Relaxed surfaces of WReGa (P4/nmm)

Miller indices refer to the conventional cell with roughly a = 3.2 Å, c = 9.1 Å. A slab's termination, or an adsorbate's site, needn't be the most stable one. Unless it was free, the lattice is the bulk crystal's, which may come from another functional.

A (001) slab (2 Ga, 2 Re and 2 W atoms), relaxed in RPBE:
6
Lattice="3.2023 0 0 0 3.2023 0 0 0 22.3007" pbc="T T F"
Ga 0.801 0.801 7.358
Re 2.402 2.402 8.843
W 0.801 0.801 10.33
W 2.402 2.402 11.971
Re 0.801 0.801 13.458
Ga 2.402 2.402 14.942

A (001) slab with H added as an adsorbate (8 Ga, 1 H, 8 Re and 8 W atoms), relaxed in RPBE with the first 12 atoms held:
25
Lattice="6.4046 0 0 0 6.4046 0 0 0 22.3007" pbc="T T F"
Ga 0.801 0.801 6.108
Ga 4.003 0.801 6.108
Ga 0.801 4.003 6.108
Ga 4.003 4.003 6.108
Re 2.402 2.402 7.593
Re 5.604 2.402 7.593
Re 2.402 5.604 7.593
Re 5.604 5.604 7.593
W 0.801 0.801 9.08
W 4.003 0.801 9.08
W 0.801 4.003 9.08
W 4.003 4.003 9.08
W 2.401 2.401 10.73
W 5.604 2.401 10.706
W 2.401 5.604 10.706
W 5.604 5.604 10.72
Re 0.819 0.819 12.204
Re 3.985 0.819 12.202
Re 0.819 3.985 12.202
Re 3.984 3.984 12.201
Ga 5.603 2.403 13.643
Ga 2.403 5.603 13.643
Ga 5.603 5.603 13.652
Ga 2.401 2.401 13.917
H 2.399 2.399 15.487

A (001) slab with Cl added as an adsorbate (1 Cl, 8 Ga, 8 Re and 8 W atoms), relaxed in RPBE with the first 12 atoms held:
25
Lattice="6.4046 0 0 0 6.4046 0 0 0 22.3007" pbc="T T F"
Ga 0.801 0.801 6.108
Ga 4.003 0.801 6.108
Ga 0.801 4.003 6.108
Ga 4.003 4.003 6.108
Re 2.402 2.402 7.593
Re 5.604 2.402 7.593
Re 2.402 5.604 7.593
Re 5.604 5.604 7.593
W 0.801 0.801 9.08
W 4.003 0.801 9.08
W 0.801 4.003 9.08
W 4.003 4.003 9.08
W 2.402 2.401 10.706
W 5.603 2.401 10.723
W 2.402 5.604 10.72
W 5.604 5.605 10.706
Re 0.786 0.816 12.206
Re 4.018 0.816 12.207
Re 0.786 3.988 12.204
Re 4.018 3.988 12.206
Ga 2.4 2.403 13.647
Ga 5.605 5.603 13.647
Ga 2.401 5.603 13.662
Ga 5.603 2.401 13.869
Cl 5.605 2.403 16.099

A (001) slab with Cl added as an adsorbate (1 Cl, 8 Ga, 8 Re and 8 W atoms), relaxed in RPBE with the first 12 atoms held:
25
Lattice="6.4046 0 0 0 6.4046 0 0 0 22.3007" pbc="T T F"
Ga 0.801 0.801 6.108
Ga 4.003 0.801 6.108
Ga 0.801 4.003 6.108
Ga 4.003 4.003 6.108
Re 2.402 2.402 7.593
Re 5.604 2.402 7.593
Re 2.402 5.604 7.593
Re 5.604 5.604 7.593
W 0.801 0.801 9.08
W 4.003 0.801 9.08
W 0.801 4.003 9.08
W 4.003 4.003 9.08
W 2.402 2.415 10.712
W 5.604 2.427 10.715
W 2.402 5.591 10.712
W 5.604 5.579 10.715
Re 0.809 0.801 12.157
Re 3.994 0.801 12.157
Re 0.836 4.003 12.26
Re 3.967 4.003 12.26
Ga 5.604 2.374 13.65
Ga 5.604 5.631 13.65
Ga 2.402 2.306 13.771
Ga 2.402 5.7 13.771
Cl 2.402 0.801 15.841
